Relaxed structures: Cmc21 Ag2GeS3(010) on P42/mnm MgF2(110)

1 cell of Ag2GeS3(010) on 4 of MgF2(110), with [001] along [1-10]; the film is strained by +3.4% and +0.9% in the plane and −2.3% along its normal. The learned potential PET-MAD placed the film on the substrate, for up to three pairs of terminations. DFT then relaxed up to 6 Å on each side of the interface, with the rest of the substrate held and the rest of the film rigid, and the same atoms of each slab alone.

The interface (28 Ag, 96 F, 14 Ge, 48 Mg and 42 S atoms), relaxed in r2SCAN+rVV10:
228
Lattice="0 6.4861 0 -12.1067 0 0 0 0 56" pbc="T T F"
F -9.083 0.006 6.88
F -6.056 0.006 6.88
F -3.029 0.006 6.88
F -0.003 0.006 6.88
Mg -10.595 0.001 8.03
Mg -7.568 0.001 8.03
Mg -4.542 0.001 8.03
Mg -1.515 0.001 8.03
F -10.592 2.018 8.078
F -7.565 2.018 8.078
F -4.538 2.018 8.078
F -1.512 2.018 8.078
F -10.591 4.469 8.067
F -7.565 4.469 8.067
F -4.538 4.469 8.067
F -1.511 4.469 8.067
Mg -12.105 3.244 8.285
Mg -9.078 3.244 8.285
Mg -6.052 3.244 8.285
Mg -3.025 3.244 8.285
F -9.082 6.482 9.436
F -6.055 6.482 9.436
F -3.029 6.482 9.436
F -0.002 6.482 9.436
F -9.08 3.248 10.193
F -6.053 3.248 10.193
F -3.027 3.248 10.193
F 0 3.248 10.193
Mg -9.08 0 11.409
Mg -6.053 0 11.409
Mg -3.026 0 11.409
Mg 0 0 11.409
F -10.593 1.288 11.442
F -7.566 1.288 11.442
F -4.54 1.288 11.442
F -1.513 1.288 11.442
F -10.593 5.201 11.447
F -7.566 5.201 11.447
F -4.539 5.201 11.447
F -1.513 5.201 11.447
Mg -10.593 3.245 11.49
Mg -7.567 3.245 11.49
Mg -4.54 3.245 11.49
Mg -1.513 3.245 11.49
F -9.08 3.243 12.74
F -6.053 3.243 12.74
F -3.027 3.243 12.74
F 0 3.243 12.74
F -9.08 0 13.424
F -6.053 0 13.424
F -3.027 0 13.424
F 0 0 13.424
Mg -10.593 0 14.703
Mg -7.567 0 14.703
Mg -4.54 0 14.703
Mg -1.513 0 14.703
F -10.593 1.963 14.703
F -7.567 1.963 14.703
F -4.54 1.963 14.703
F -1.513 1.963 14.703
Mg -9.08 3.243 14.703
Mg -6.053 3.243 14.703
Mg -3.027 3.243 14.703
Mg 0 3.243 14.703
F -10.593 4.523 14.703
F -7.567 4.523 14.703
F -4.54 4.523 14.703
F -1.513 4.523 14.703
F -9.08 0 15.983
F -6.053 0 15.983
F -3.027 0 15.983
F 0 0 15.983
F -9.08 3.243 16.667
F -6.053 3.243 16.667
F -3.027 3.243 16.667
F 0 3.243 16.667
Mg -9.08 0 17.947
Mg -6.053 0 17.947
Mg -3.027 0 17.947
Mg 0 0 17.947
F -10.593 1.28 17.947
F -7.567 1.28 17.947
F -4.54 1.28 17.947
F -1.513 1.28 17.947
Mg -10.593 3.243 17.947
Mg -7.567 3.243 17.947
Mg -4.54 3.243 17.947
Mg -1.513 3.243 17.947
F -10.593 5.206 17.947
F -7.567 5.206 17.947
F -4.54 5.206 17.947
F -1.513 5.206 17.947
F -9.08 3.243 19.226
F -6.053 3.243 19.226
F -3.027 3.243 19.226
F 0 3.243 19.226
F -9.08 0 19.91
F -6.053 0 19.91
F -3.027 0 19.91
F 0 0 19.91
Mg -10.608 0.001 21.181
F -10.603 1.966 21.214
F -7.563 1.956 21.178
F -4.527 1.952 21.199
F -1.508 1.957 21.218
Mg -9.07 3.248 21.172
Mg -6.045 3.236 21.202
Mg -3.027 3.24 21.22
Mg -0.006 3.245 21.221
F -10.607 4.523 21.198
F -7.55 4.524 21.162
F -4.532 4.524 21.196
F -1.514 4.523 21.202
Mg -7.551 6.482 21.177
Mg -4.535 6.48 21.223
Mg -1.521 6.482 21.211
F -9.081 6.459 22.42
F -6.054 0.002 22.501
F -3.011 6.475 22.544
F -0.016 6.471 22.511
F -9.039 3.287 23.1
F -6.032 3.226 23.152
F -3.013 3.247 23.19
F -0.024 3.272 23.231
Mg -9.084 0.011 24.325
F -10.562 1.288 24.297
F -7.595 1.251 24.427
Mg -10.511 3.26 24.4
F -7.614 5.226 24.427
Mg -12.08 0.041 24.498
Mg -7.541 3.245 24.47
Mg -4.562 3.23 24.536
F -10.573 5.237 24.504
F -4.58 5.214 24.5
Mg -3.049 6.449 24.549
Mg -6.084 6.476 24.495
F -4.554 1.238 24.553
F -1.518 1.263 24.616
Mg -1.531 3.252 24.552
F -1.462 5.234 24.635
F -9.059 3.151 25.619
F -6.087 3.233 25.708
F -3.039 3.263 25.717
F -11.939 3.187 25.818
S -11.374 0.355 27.108
S -6.913 6.461 27.205
S -3.292 6.261 27.362
Ge -11.553 2.471 27.644
Ag -7.742 2.246 27.867
Ag -3.41 2.18 27.875
Ag -9.203 6.126 28.334
S -9.802 3.511 28.427
Ge -5.176 5.829 28.396
S -1.246 3.226 28.549
Ag -1.035 5.75 28.529
S -5.433 3.469 28.59
S -5.226 0.209 30.52
Ag -9.31 2.309 30.571
Ge -5.292 2.585 30.689
Ag -1.14 2.351 30.936
S -9.361 6.322 30.916
S -1.01 6.351 30.985
S -7.151 3.077 31.712
S -3.45 3.149 31.703
Ag -7.112 5.599 31.949
Ge -11.228 5.806 31.939
S -11.246 3.451 32.018
Ag -3.272 5.645 31.963
S -11.246 0.209 34.046
Ag -7.105 2.35 34.11
Ag -3.273 2.412 34.103
Ge -11.228 2.565 34.126
S -7.046 6.325 34.366
S -3.308 6.379 34.378
S -9.354 3.127 35.098
S -0.993 3.088 35.114
S -5.192 3.451 35.434
Ag -9.325 5.645 35.38
Ag -1.059 5.599 35.365
Ge -5.174 5.806 35.356
S -5.193 0.209 37.462
Ag -9.327 2.412 37.519
Ag -1.052 2.35 37.526
Ge -5.175 2.565 37.543
S -0.992 6.325 37.782
S -9.361 6.379 37.794
S -7.047 3.088 38.53
S -3.301 3.127 38.514
Ag -7.112 5.599 38.782
Ag -3.272 5.645 38.796
Ge -11.228 5.806 38.772
S -11.246 3.451 38.851
S -11.246 0.209 40.879
Ag -7.105 2.35 40.943
Ag -3.273 2.412 40.935
Ge -11.228 2.565 40.959
S -7.046 6.325 41.198
S -3.308 6.379 41.211
S -9.354 3.127 41.931
S -0.993 3.088 41.947
Ag -9.325 5.645 42.213
Ag -1.059 5.599 42.198
Ge -5.174 5.806 42.189
S -5.192 3.451 42.267
S -5.193 0.209 44.295
Ag -9.327 2.412 44.352
Ag -1.052 2.35 44.359
Ge -5.175 2.565 44.375
S -0.992 6.325 44.615
S -9.361 6.379 44.627
S -7.065 3.168 45.284
S -3.287 3.17 45.281
Ge -11.226 5.78 45.609
S -11.238 3.426 45.719
Ag -7.168 5.651 45.747
Ag -3.205 5.662 45.735
S -11.24 0.117 47.733
Ag -7.221 2.848 47.775
Ag -3.128 2.853 47.777
Ge -11.232 2.527 47.863
S -7.002 0.245 48.077
S -3.369 0.251 48.067
Ag -8.976 5.28 48.264
Ag -1.394 5.286 48.256
Ge -5.183 5.621 48.408
S -9.436 2.98 48.987
S -0.917 2.991 48.987
S -5.177 3.634 49.124

The strained slab of Cmc21 Ag2GeS3(010) alone (28 Ag, 14 Ge and 42 S atoms), relaxed in r2SCAN+rVV10:
84
Lattice="0 6.4861 0 -12.1067 0 0 0 0 35.84" pbc="T T F"
S -11.21 0.343 6.954
S -6.957 6.202 7.077
S -3.351 6.198 7.08
Ge -11.213 2.319 7.696
Ag -7.409 2.015 7.814
Ag -2.912 2.014 7.812
S -9.4 3.451 8.008
S -0.919 3.45 8.005
Ge -5.155 5.757 8.202
S -5.16 3.335 8.325
Ag -9.157 6.066 8.29
Ag -1.154 6.065 8.296
S -5.161 0.153 10.345
Ag -9.22 2.419 10.343
Ag -1.101 2.405 10.336
Ge -5.155 2.509 10.437
S -9.321 6.4 10.776
S -0.979 6.392 10.78
S -3.304 3.097 11.446
S -7.007 3.068 11.458
Ag -7.083 5.581 11.709
Ag -3.243 5.627 11.723
Ge -11.199 5.788 11.699
S -11.217 3.434 11.778
S -11.217 0.192 13.806
Ag -7.076 2.332 13.87
Ag -3.245 2.394 13.863
Ge -11.199 2.547 13.886
S -7.017 6.307 14.126
S -3.279 6.361 14.138
S -9.325 3.109 14.858
S -0.965 3.07 14.874
Ag -9.296 5.627 15.14
Ag -1.03 5.581 15.125
Ge -5.146 5.788 15.116
S -5.163 3.434 15.194
S -5.164 0.192 17.222
Ag -1.023 2.332 17.286
Ag -9.298 2.394 17.279
Ge -5.146 2.547 17.303
S -0.964 6.307 17.542
S -9.332 6.361 17.554
S -7.018 3.07 18.29
S -3.272 3.109 18.274
Ag -7.083 5.581 18.542
Ge -11.199 5.788 18.532
S -11.217 3.434 18.611
Ag -3.243 5.627 18.556
S -11.217 0.192 20.639
Ag -7.076 2.332 20.703
Ag -3.245 2.394 20.696
Ge -11.199 2.547 20.719
S -7.017 6.307 20.959
S -3.279 6.361 20.971
S -9.325 3.109 21.691
S -0.965 3.07 21.707
Ge -5.146 5.788 21.949
S -5.163 3.434 22.027
Ag -9.296 5.627 21.973
Ag -1.03 5.581 21.958
S -5.164 0.192 24.055
Ag -1.023 2.332 24.119
Ag -9.298 2.394 24.112
Ge -5.146 2.547 24.136
S -0.964 6.307 24.375
S -9.332 6.361 24.387
S -7.036 3.15 25.045
S -3.258 3.152 25.041
Ge -11.197 5.762 25.37
S -11.21 3.408 25.479
Ag -7.139 5.633 25.507
Ag -3.176 5.644 25.495
S -11.211 0.099 27.493
Ag -7.192 2.83 27.535
Ag -3.099 2.836 27.537
Ge -11.203 2.509 27.623
S -6.973 0.227 27.837
S -3.34 0.233 27.827
Ag -8.947 5.262 28.024
Ag -1.365 5.268 28.016
Ge -5.154 5.603 28.168
S -9.407 2.962 28.747
S -0.889 2.973 28.747
S -5.148 3.616 28.884
